Relaxed structures: P21/c Ca3WO6(001) on Amm2 BaTiO3(100)

1 cell of Ca3WO6(001) on 2 of BaTiO3(100), with [100] along [010]; the film is strained by +2.7% and −2.2% in the plane and +0.0% along its normal. The learned potential PET-MAD placed the film on the substrate, for up to three pairs of terminations. DFT then relaxed up to 6 Å on each side of the interface, with the rest of the substrate held and the rest of the film rigid, and the same atoms of each slab alone.

The interface (10 Ba, 15 Ca, 60 O, 10 Ti and 5 W atoms), relaxed in r2SCAN+rVV10:
100
Lattice="-4.0028 4.0134 0 -4.024 -4.0134 0 0 0 51.84" pbc="T T F"
O -5.97 -1.949 6.775
O -1.956 -1.949 6.775
Ba -8.022 -0.003 6.822
Ba -4.009 -0.003 6.822
O -3.953 -1.967 8.681
O -5.979 0.068 8.681
O -1.966 0.068 8.681
Ti -6.043 1.973 8.667
O -3.942 2.046 8.681
Ti -2.029 1.973 8.667
O -5.971 -1.951 10.71
O -1.958 -1.951 10.71
Ba -8.021 0.003 10.718
Ba -4.007 0.003 10.718
O -3.937 -1.958 12.68
Ti -2.053 -2.048 12.68
O -5.971 0.081 12.68
O -1.958 0.081 12.68
Ti -2.043 1.965 12.68
O -3.927 2.055 12.68
Ba -4.019 -4.008 14.666
O -5.97 -1.952 14.666
O -1.957 -1.952 14.666
Ba -4.008 0.005 14.666
O -3.937 -1.958 16.651
Ti -2.053 -2.048 16.651
O -5.971 0.081 16.651
O -1.958 0.081 16.651
Ti -2.043 1.965 16.651
O -3.927 2.055 16.651
Ba -4.019 -4.008 18.637
O -5.97 -1.952 18.637
O -1.957 -1.952 18.637
Ba -4.008 0.005 18.637
Ti -2.071 -2.051 20.642
O -3.939 -1.953 20.601
O -5.972 0.086 20.646
O -1.954 0.09 20.602
Ti -2.042 1.953 20.612
O -3.91 2.055 20.647
Ba -4.029 -4.004 22.594
O -5.906 -2.008 22.626
O -2.008 -1.899 22.588
Ba -4.009 0.001 22.597
O -5.947 0.065 24.486
O -3.908 2.1 24.459
Ti -6.075 1.917 24.645
Ti -2.094 1.974 24.58
O -3.949 -1.993 24.82
O -2.003 0.112 24.787
Ca -4.233 -0.088 26.353
O -5.541 1.886 26.383
Ca -4.146 3.834 26.358
O -6.192 -1.546 26.547
O -2.636 0.219 27.99
O -4.225 -2.568 28.073
Ca -2.056 -1.94 28.488
W -1.992 1.952 28.454
O -3.828 2.429 28.835
O -5.58 -0.232 28.867
O -1.763 1.358 30.246
Ca -7.778 0.166 30.361
Ca -3.897 0.285 30.41
O -2.733 -1.726 30.629
O -4.259 2.482 31.871
O -5.656 0.197 31.983
W -2.053 -1.992 32.409
Ca -2.042 2.023 32.408
O -2.45 -0.166 32.835
O -3.848 -2.445 32.949
O -5.4 1.769 34.205
Ca -4.227 -0.248 34.367
Ca -0.328 -0.132 34.429
O -6.342 -1.308 34.602
O -2.509 0.248 35.84
O -4.254 -2.358 35.959
Ca -2.07 -1.974 36.393
W -2.058 2.038 36.394
O -3.887 2.42 36.831
O -5.632 -0.185 36.946
O -1.799 1.375 38.188
Ca -7.813 0.197 38.353
Ca -3.916 0.318 38.42
O -2.743 -1.702 38.583
O -4.295 2.518 39.842
O -5.692 0.232 39.953
Ca -6.071 -1.948 40.314
W -2.086 -1.978 40.397
O -3.885 -2.395 40.887
O -2.439 -0.114 40.856
O -5.493 1.762 42.202
O -6.385 -1.128 42.432
Ca -4.118 -0.185 42.419
Ca -0.466 -0.08 42.437
O -4.296 -2.189 43.778
O -2.33 0.26 43.946
W -2.181 2.179 44.099
Ca -2.157 -2.125 44.5
O -3.951 2.293 44.515
O -5.734 -0.384 45.068

The strained slab of P21/c Ca3WO6(001) alone (15 Ca, 30 O and 5 W atoms), relaxed in r2SCAN+rVV10:
50
Lattice="-4.0028 4.0134 0 -4.024 -4.0134 0 0 0 32" pbc="T T F"
O -5.4 1.839 6.62
O -6.186 -1.477 6.927
Ca -4.399 -0.022 6.951
Ca -4.168 3.591 6.983
O -2.57 0.195 8.287
O -4.213 -2.589 8.406
Ca -2.077 -1.992 8.737
W -1.984 1.953 8.738
O -3.823 2.457 9.121
O -5.494 -0.227 9.181
O -1.781 1.384 10.568
Ca -7.805 0.18 10.705
Ca -3.879 0.279 10.77
O -2.715 -1.733 10.938
O -4.262 2.484 12.19
O -5.659 0.199 12.302
W -2.056 -1.99 12.728
Ca -2.044 2.025 12.726
O -2.452 -0.164 13.153
O -3.85 -2.443 13.268
O -5.403 1.771 14.523
Ca -4.23 -0.245 14.686
Ca -0.331 -0.129 14.747
O -6.345 -1.306 14.92
O -2.512 0.251 16.159
O -4.257 -2.356 16.277
Ca -2.072 -1.972 16.712
W -2.06 2.04 16.713
O -3.889 2.422 17.15
O -5.635 -0.183 17.265
O -1.802 1.377 18.507
Ca -7.816 0.199 18.671
Ca -3.919 0.32 18.738
O -2.745 -1.7 18.901
O -4.298 2.52 20.16
O -5.694 0.235 20.272
Ca -6.074 -1.946 20.633
W -2.088 -1.976 20.715
O -3.887 -2.393 21.205
O -2.442 -0.112 21.174
O -5.495 1.764 22.521
Ca -4.121 -0.183 22.737
O -6.387 -1.126 22.75
Ca -0.468 -0.078 22.755
O -4.299 -2.187 24.097
O -2.333 0.262 24.264
W -2.184 2.181 24.418
Ca -2.16 -2.123 24.818
O -3.954 2.295 24.834
O -5.737 -0.382 25.386

The interface (10 Ba, 15 Ca, 60 O, 10 Ti and 5 W atoms), relaxed in r2SCAN+rVV10:
100
Lattice="-4.0028 4.0134 0 -4.024 -4.0134 0 0 0 51.2" pbc="T T F"
O -3.867 -1.916 6.534
O -5.926 0.146 6.536
O -1.912 0.146 6.536
O -3.857 2.097 6.534
Ti -6.071 1.95 6.655
Ti -2.057 1.95 6.655
O -5.963 -1.945 8.534
Ba -8.018 0.006 8.452
Ba -4.005 0.006 8.452
O -5.952 2.068 8.534
Ti -2.073 -2.066 10.537
O -3.916 -1.949 10.521
O -5.96 0.1 10.521
O -1.947 0.1 10.521
Ti -2.062 1.947 10.537
O -3.906 2.064 10.521
Ba -4.019 -4.008 12.502
O -5.97 -1.952 12.502
O -1.957 -1.952 12.502
Ba -4.008 0.005 12.502
O -3.937 -1.958 14.488
Ti -2.053 -2.048 14.488
O -5.971 0.081 14.488
O -1.958 0.081 14.488
Ti -2.043 1.965 14.488
O -3.927 2.055 14.488
Ba -4.019 -4.008 16.473
O -5.97 -1.952 16.473
O -1.957 -1.952 16.473
Ba -4.008 0.005 16.473
O -3.937 -1.958 18.459
Ti -2.053 -2.048 18.459
O -5.971 0.081 18.459
O -1.958 0.081 18.459
Ti -2.043 1.965 18.459
O -3.927 2.055 18.459
O -5.969 -1.938 20.416
Ba -8.018 0.005 20.443
Ba -4.012 0.009 20.444
O -5.957 2.048 20.464
O -3.911 -1.969 22.419
Ti -2.054 -2.029 22.387
O -1.976 0.057 22.408
O -5.959 0.119 22.478
Ti -2.046 1.948 22.475
O -3.946 2.067 22.466
O -5.905 -1.995 24.304
Ba -8.014 0.004 24.419
Ba -4.01 -0.002 24.423
O -2.018 -1.832 24.62
O -6.434 0.231 26.41
O -4.066 1.638 26.412
Ca -5.913 -1.908 26.626
W -5.882 2.022 26.641
O -3.731 -1.502 26.904
O -1.498 -0.125 26.944
Ca -3.678 0.259 28.527
O -5.69 1.558 28.466
Ca -3.77 -3.71 28.557
O -2.568 2.346 28.8
O -4.145 -1.458 30.021
O -1.511 0.262 30.123
W -5.928 -1.93 30.585
Ca -1.949 -1.912 30.62
O -6.309 -0.098 31.025
O -3.696 1.64 31.137
O -5.266 -2.189 32.379
Ca -4.073 3.822 32.543
Ca -4.204 -0.074 32.61
O -2.186 -1.253 32.773
O -6.402 0.31 34.032
O -4.114 1.701 34.144
Ca -5.949 -1.909 34.569
W -1.935 -1.908 34.57
O -3.76 -1.507 34.995
O -1.476 -0.114 35.109
O -5.687 1.449 36.365
Ca -3.673 0.271 36.528
Ca -3.799 -3.628 36.589
O -2.607 2.383 36.762
O -4.173 -1.446 38.001
O -1.562 0.292 38.119
W -5.964 -1.893 38.555
Ca -1.952 -1.891 38.553
O -6.341 -0.063 38.992
O -3.732 1.676 39.107
O -5.294 -2.154 40.335
Ca -4.112 3.86 40.523
Ca -4.217 -0.045 40.577
O -2.213 -1.249 40.713
O -6.534 0.358 42.111
O -4.179 1.687 42.165
Ca -5.944 -1.893 42.54
W -2.017 -1.817 42.545
O -3.812 -1.287 42.866
O -1.428 -0.063 42.994
Ca -7.624 0.143 44.328
Ca -3.845 0.554 44.298
O -5.848 1.623 44.359
O -2.591 2.299 44.668

The strained slab of P21/c Ca3WO6(001) alone (15 Ca, 30 O and 5 W atoms), relaxed in r2SCAN+rVV10:
50
Lattice="-4.0028 4.0134 0 -4.024 -4.0134 0 0 0 32" pbc="T T F"
O -6.297 0.529 6.627
Ca -5.865 -1.744 7.189
O -4.049 1.87 7.175
W -5.82 1.982 7.59
O -1.67 -0.111 7.754
O -3.725 -1.674 7.908
Ca -3.908 -3.666 9.268
Ca -3.534 0.229 9.257
O -5.639 1.286 9.259
O -2.507 2.411 9.491
O -4.126 -1.484 10.792
O -1.562 0.254 10.832
W -5.929 -1.894 11.298
Ca -1.943 -1.929 11.376
O -6.308 -0.096 11.784
O -3.696 1.646 11.858
O -5.266 -2.183 13.1
Ca -4.203 -0.069 13.332
Ca -4.072 3.827 13.265
O -2.186 -1.248 13.495
O -6.402 0.315 14.754
O -4.113 1.706 14.865
Ca -5.949 -1.904 15.29
W -1.934 -1.903 15.291
O -3.759 -1.501 15.717
O -1.476 -0.109 15.831
O -5.686 1.454 17.087
Ca -3.672 0.276 17.249
Ca -3.799 -3.623 17.311
O -2.607 2.388 17.484
O -4.173 -1.44 18.722
O -1.562 0.298 18.841
W -5.963 -1.888 19.276
Ca -1.951 -1.886 19.275
O -6.341 -0.058 19.713
O -3.731 1.681 19.828
O -5.294 -2.149 21.057
Ca -4.112 3.865 21.244
Ca -4.217 -0.04 21.299
O -2.212 -1.244 21.434
O -6.534 0.363 22.833
O -4.178 1.693 22.886
Ca -5.943 -1.887 23.262
W -2.016 -1.812 23.267
O -3.811 -1.281 23.588
O -1.428 -0.057 23.716
Ca -7.623 0.149 25.05
Ca -3.845 0.559 25.02
O -5.847 1.628 25.081
O -2.591 2.304 25.39

The interface (10 Ba, 15 Ca, 60 O, 10 Ti and 5 W atoms), relaxed in r2SCAN+rVV10:
100
Lattice="-4.0028 4.0134 0 -4.024 -4.0134 0 0 0 51.2" pbc="T T F"
O -5.97 -1.949 6.562
O -1.956 -1.949 6.562
Ba -8.022 -0.003 6.609
Ba -4.009 -0.003 6.609
O -3.953 -1.967 8.468
O -5.979 0.068 8.468
O -1.966 0.068 8.468
Ti -6.043 1.973 8.454
O -3.942 2.046 8.468
Ti -2.029 1.973 8.454
O -5.971 -1.951 10.497
O -1.958 -1.951 10.497
Ba -8.021 0.003 10.505
Ba -4.007 0.003 10.505
O -3.937 -1.958 12.467
Ti -2.053 -2.048 12.467
O -5.971 0.081 12.467
O -1.958 0.081 12.467
Ti -2.043 1.965 12.467
O -3.927 2.055 12.467
Ba -4.019 -4.008 14.452
O -5.97 -1.952 14.452
O -1.957 -1.952 14.452
Ba -4.008 0.005 14.452
O -3.937 -1.958 16.438
Ti -2.053 -2.048 16.438
O -5.971 0.081 16.438
O -1.958 0.081 16.438
Ti -2.043 1.965 16.438
O -3.927 2.055 16.438
Ba -4.019 -4.008 18.424
O -5.97 -1.952 18.424
O -1.957 -1.952 18.424
Ba -4.008 0.005 18.424
Ti -2.073 -2.051 20.449
O -3.942 -1.967 20.392
O -5.966 0.083 20.448
O -1.957 0.1 20.381
Ti -2.049 1.95 20.364
O -3.897 2.071 20.422
O -1.974 -1.863 22.364
Ba -4.025 -0.009 22.37
Ba -4.038 -3.99 22.451
O -5.914 -2.051 22.454
O -3.871 1.859 24.191
O -5.981 0.052 24.268
Ti -2.131 2.051 24.303
Ti -2.09 -2.076 24.45
O -3.841 -1.699 24.455
O -1.554 0.221 24.794
O -5.62 1.99 26.231
O -7.187 -0.821 26.376
Ca -4.734 -0.12 26.433
W -0.854 -0.172 26.755
O -4.569 -2.417 27.1
O -2.697 0.078 27.277
O -4.631 3.167 28.477
Ca -2.743 -1.935 28.606
Ca -2.611 2.022 28.553
O -5.503 0.097 28.717
O -4.539 -1.98 30.101
O -3.131 0.357 30.107
W -4.919 -0.141 30.543
Ca -0.934 -0.142 30.615
O -5.369 1.681 30.957
O -6.725 -0.597 31.103
O -4.271 -0.412 32.345
Ca -3.098 -2.429 32.509
Ca -3.208 1.702 32.576
O -1.191 0.523 32.739
O -5.407 2.086 33.998
O -7.142 -0.536 34.11
Ca -4.954 -0.133 34.535
W -0.939 -0.132 34.536
O -2.764 0.27 34.962
O -4.505 -2.352 35.075
O -4.691 3.225 36.331
Ca -2.678 2.047 36.494
Ca -2.804 -1.852 36.555
O -5.636 0.146 36.728
O -3.178 0.33 37.967
O -4.591 -1.945 38.085
W -4.968 -0.117 38.521
Ca -0.956 -0.115 38.52
O -5.346 1.713 38.958
O -6.76 -0.561 39.073
O -4.299 -0.378 40.301
Ca -3.138 -2.391 40.489
Ca -3.222 1.731 40.543
O -1.217 0.527 40.679
O -7.207 -0.55 42.13
O -5.539 2.134 42.077
Ca -4.948 -0.116 42.506
W -1.021 -0.041 42.511
O -2.816 0.49 42.832
O -4.457 -2.3 42.96
Ca -2.626 -2.094 44.294
O -0.849 -0.614 44.325
Ca -2.85 2.33 44.264
O -5.62 0.061 44.634
